Relaxed surfaces of Cu6AlZn6 (Fmm2)

Miller indices refer to the conventional cell with roughly a = 12.3 Å, b = 12.3 Å, c = 8.7 Å. A slab's termination, or an adsorbate's site, needn't be the most stable one. Unless it was free, the lattice is the bulk crystal's, which may come from another functional.

A (111) slab (4 Al, 24 Cu and 24 Zn atoms), relaxed in r2SCAN with the first 18 atoms held:
52
Lattice="7.5542 0 0 2.5102 7.1142 0 0 0 24.9543" pbc="T T F"
Al 4.497 4.369 10.64
Zn 8.32 2.621 10.94
Zn 4.921 0.033 11.041
Cu 5.854 2.35 11.409
Zn 1.984 4.863 11.438
Cu 3.234 2.293 11.508
Cu 6.801 4.804 11.54
Zn 4.873 6.85 11.458
Zn 7.389 0.333 11.722
Zn 4.921 3.827 13.232
Zn 4.68 1.24 13.331
Cu 1.777 1.26 13.297
Zn 7.389 3.087 13.312
Cu 8.239 5.838 13.308
Cu 3.379 5.86 13.331
Zn 2.363 3.614 13.698
Zn 5.787 6.233 13.825
Cu 7.029 0.736 14.204
Zn 7.532 0.398 7.073
Zn 2.171 4.988 7.144
Zn 4.856 6.614 7.08
Cu 3.203 2.088 7.238
Zn 4.913 0.103 7.291
Cu 5.888 2.361 7.272
Cu 6.852 4.824 7.253
Zn 8.32 2.81 7.448
Cu 4.48 4.277 7.959
Zn 1.875 1.101 9.189
Zn 8.31 5.53 9.247
Al 4.483 1.97 9.27
Cu 2.455 3.565 9.301
Cu 6.599 3.565 9.328
Cu 5.876 6.071 9.316
Cu 6.785 0.992 9.404
Cu 3.217 6.068 9.402
Zn 3.277 1.942 15.378
Al 1.986 5.554 15.441
Cu 4.086 7.109 15.449
Cu 4.989 0.015 15.543
Cu 5.762 2.491 15.461
Cu 8.408 2.508 15.492
Cu 4.267 4.548 15.459
Zn 6.946 4.654 15.495
Al 6.991 0.785 16.973
Zn 5.83 6.356 17.323
Zn 2.524 3.634 17.437
Cu 1.843 1.27 17.538
Cu 8.306 5.627 17.524
Cu 3.375 5.938 17.512
Zn 4.414 1.563 17.642
Zn 7.526 3.249 17.752
Zn 5.119 3.989 17.758

A (110) slab (6 Al, 36 Cu and 36 Zn atoms), relaxed in r2SCAN:
78
Lattice="8.7091 0 0 0 8.7209 0 0 0 26.3551" pbc="T T F"
Zn 5.888 0.256 7.205
Zn 8.407 2.729 7.368
Cu 5.925 2.819 7.439
Cu 2.883 5.825 7.445
Zn 0.407 6.275 7.383
Zn 2.445 8.275 7.437
Cu 8.657 0.134 7.578
Al 5.292 5.251 7.678
Cu 3.576 3.472 7.843
Zn 1.794 1.787 8.203
Zn 7.029 7.123 8.406
Cu 1.304 4.294 8.684
Cu 7.473 4.529 8.719
Cu 4.422 7.413 8.739
Cu 4.293 1.24 8.755
Zn 7.025 1.414 9.135
Zn 1.792 6.782 9.453
Cu 3.543 5.126 9.739
Al 5.337 3.346 9.77
Cu 0.032 8.633 10.08
Zn 2.656 0.28 10.322
Zn 0.248 2.716 10.289
Cu 2.834 2.793 10.296
Cu 5.841 5.785 10.252
Zn 8.281 6.107 10.529
Zn 6.013 8.271 10.58
Zn 1.607 4.695 11.366
Zn 3.954 7.003 11.452
Zn 4.58 1.539 11.565
Cu 7.174 1.535 11.644
Zn 7.121 4.087 11.635
Cu 1.467 7.267 11.808
Cu 4.443 4.299 11.926
Al 0.888 0.975 12.173
Cu 7.789 7.824 12.307
Zn 5.978 6.101 12.814
Zn 2.707 2.857 12.893
Cu 3.094 0 13.178
Cu 5.609 0 13.178
Cu 0.048 3.114 13.184
Cu 0.048 5.607 13.171
Zn 5.978 2.62 13.541
Zn 2.707 5.864 13.462
Cu 7.789 0.897 14.048
Al 0.888 7.746 14.182
Cu 4.443 4.422 14.429
Cu 1.467 1.454 14.548
Zn 7.121 4.634 14.72
Cu 7.174 7.186 14.711
Zn 4.58 7.182 14.79
Zn 3.954 1.718 14.903
Zn 1.607 4.026 14.989
Zn 6.013 0.449 15.775
Zn 8.281 2.613 15.826
Zn 2.656 8.441 16.033
Cu 5.841 2.936 16.103
Cu 2.834 5.928 16.06
Zn 0.248 6.005 16.066
Cu 0.032 0.088 16.275
Cu 3.543 3.595 16.616
Al 5.337 5.375 16.585
Zn 1.792 1.939 16.902
Zn 7.025 7.307 17.22
Cu 4.422 1.308 17.616
Cu 7.473 4.192 17.636
Cu 4.293 7.481 17.6
Cu 1.304 4.427 17.671
Zn 7.029 1.598 17.949
Zn 1.794 6.934 18.153
Cu 3.576 5.249 18.512
Al 5.292 3.47 18.677
Cu 8.657 8.587 18.777
Zn 2.445 0.446 18.918
Cu 2.883 2.896 18.91
Cu 5.925 5.902 18.917
Zn 0.407 2.446 18.972
Zn 8.407 5.991 18.987
Zn 5.888 8.464 19.15
